Relaxed surfaces of ZnSiN2 (I-42d)

Miller indices refer to the conventional cell with roughly a = 4.5 Å, c = 8.3 Å. A slab's termination, or an adsorbate's site, needn't be the most stable one. Unless it was free, the lattice is the bulk crystal's, which may come from another functional.

A (110) slab (16 N, 8 Si and 8 Zn atoms), relaxed in r2SCAN:
32
Lattice="5.2035 0 0 -1.4141 5.0077 0 0 0 25.2827" pbc="T T F"
N -0.605 4.255 6.904
Zn 2.46 0.102 7.229
N 2.865 2 7.337
Si 4.381 2.712 7.403
N 0.259 1.966 8.507
Zn 3.782 4.995 8.635
Si 1.916 2.497 8.695
N 1.93 4.226 8.894
N 2.613 1.718 10.114
Zn 4.494 2.475 10.316
Si 1.199 4.984 10.288
N -0.47 4.491 10.451
N 2.132 4.499 11.682
Si -1.4 4.975 11.847
Zn 1.904 2.48 11.859
N 0.027 1.705 12.037
N -0.68 4.209 13.246
Si -0.693 2.471 13.436
Zn 1.197 4.984 13.424
N 2.839 1.995 13.601
N 0.237 1.987 14.832
Si 1.906 2.481 14.995
Zn 3.787 4.979 14.967
N 1.906 4.222 15.169
N 2.637 1.722 16.389
Zn 4.489 2.491 16.648
Si 1.209 5.001 16.588
N -0.448 4.469 16.775
Si 5.088 0.209 17.88
N 2.158 4.503 17.946
Zn 1.753 2.606 18.054
N 0.102 1.751 18.379

A (102) slab (28 N, 14 Si and 14 Zn atoms), relaxed in r2SCAN:
56
Lattice="4.4406 0 0 0 12.155 0 0 0 23.3761" pbc="T T F"
N 3.42 1.68 6.893
N 3.666 4.54 7.093
N 3.111 10.58 7.121
Zn 4.207 12.119 7.179
N 3.364 7.382 7.335
Zn 4.303 9.137 7.293
Si 4.239 2.989 7.384
Si 4.277 6.022 7.483
Zn 2.236 1.352 8.523
N 1.18 6.13 8.498
Zn 2.224 4.437 8.65
Si 2.242 7.527 8.634
N 1.36 9.001 8.628
Si 2.257 10.536 8.573
N 0.926 2.942 8.68
N 1.125 11.864 8.79
N 3.326 10.614 10.017
N 3.603 1.311 10.155
Si 0.034 2.801 10.202
Zn 0.011 5.883 10.247
N 3.105 7.394 10.169
Zn 0.02 8.955 10.167
Si 0.023 11.937 10.154
N 3.367 4.164 10.336
N 1.139 2.909 11.534
Zn 2.253 1.176 11.676
Si 2.251 4.23 11.691
N 1.403 5.769 11.688
Si 2.251 7.307 11.686
Zn 2.253 10.361 11.7
N 0.872 11.846 11.688
N 1.139 8.629 11.842
N 3.367 7.373 13.04
Zn 0.011 5.654 13.129
Zn 0.02 2.582 13.209
N 3.105 4.144 13.207
Si 0.034 8.737 13.174
N 3.603 10.227 13.221
Si 0.023 11.756 13.222
N 3.326 0.924 13.359
N 1.125 11.829 14.587
N 1.36 2.537 14.748
Si 2.242 4.011 14.743
Zn 2.224 7.101 14.727
N 0.926 8.596 14.696
Si 2.257 1.002 14.803
N 1.18 5.408 14.878
Zn 2.236 10.186 14.854
Si 4.277 5.515 15.893
N 3.364 4.156 16.041
Si 4.239 8.548 15.992
Zn 4.303 2.401 16.083
Zn 4.207 11.574 16.197
N 3.111 0.957 16.255
N 3.666 6.998 16.283
N 3.42 9.858 16.483

A (101) slab (12 N, 6 Si and 6 Zn atoms), relaxed in r2SCAN with the first 8 atoms held:
24
Lattice="4.4406 0 0 -2.2203 4.7061 0 0 0 24.9764" pbc="T T F"
Zn 2.22 2.611 10.885
N 0.861 1.173 11.375
Zn 0 4.44 11.864
N -1.11 2.884 12.574
Si 0 1.564 12.843
N 3.58 0.125 13.332
Si 2.22 3.393 13.822
N 1.11 2.072 14.091
Zn 2.157 4.561 7.196
N 0.834 3.259 7.373
Zn 2.089 1.914 8.062
N 1.137 0.273 8.658
Si 0.04 3.637 8.865
N -0.849 2.193 9.346
Si -0.005 0.77 9.935
N 1.108 4.157 10.154
Zn 2.206 0.501 14.787
N -1.355 3.786 15.263
Zn -0.032 2.396 15.888
N 3.366 0.767 16.467
Si 2.25 4.134 16.824
N 1.421 2.701 17.211
Si 2.025 1.178 17.434
N -1.102 4.65 17.983

A (100) slab (20 N, 10 Si and 10 Zn atoms), relaxed in r2SCAN:
40
Lattice="4.4406 0 0 0 8.2988 0 0 0 25.0414" pbc="T T F"
Zn 0.009 8.088 6.313
N 3.068 7.049 6.885
N 1.187 0.927 7.21
Si 2.269 8.081 8.004
Zn 4.234 6.102 8.187
Si 0.233 1.718 8.369
N 3.32 0.875 8.934
N 1.362 7.062 9.125
N 0.839 2.984 9.202
N 3.342 5.022 9.48
Zn 2.254 1.998 10.292
Si 4.426 4.01 10.301
Si 2.22 6.018 10.277
Zn 0.032 8.063 10.359
N 1.111 5.029 11.179
N 3.578 2.961 11.426
N 3.059 7.111 11.397
N 1.113 0.888 11.646
Si 0 1.924 12.521
Zn 2.22 4.006 12.521
Zn 0 6.056 12.521
Si 2.22 8.149 12.521
N 3.327 0.888 13.395
N 0.863 2.961 13.615
N 1.381 7.111 13.645
N 3.33 5.029 13.862
Zn 2.187 1.998 14.75
Si 0.015 4.01 14.74
Zn 4.408 8.063 14.683
Si 2.221 6.018 14.764
N 1.099 5.022 15.562
N 3.602 2.984 15.839
N 3.079 7.062 15.916
N 1.121 0.875 16.107
Si 4.208 1.718 16.673
Zn 0.206 6.102 16.854
Si 2.172 8.081 17.038
N 3.254 0.927 17.831
N 1.373 7.049 18.156
Zn 4.432 8.088 18.728
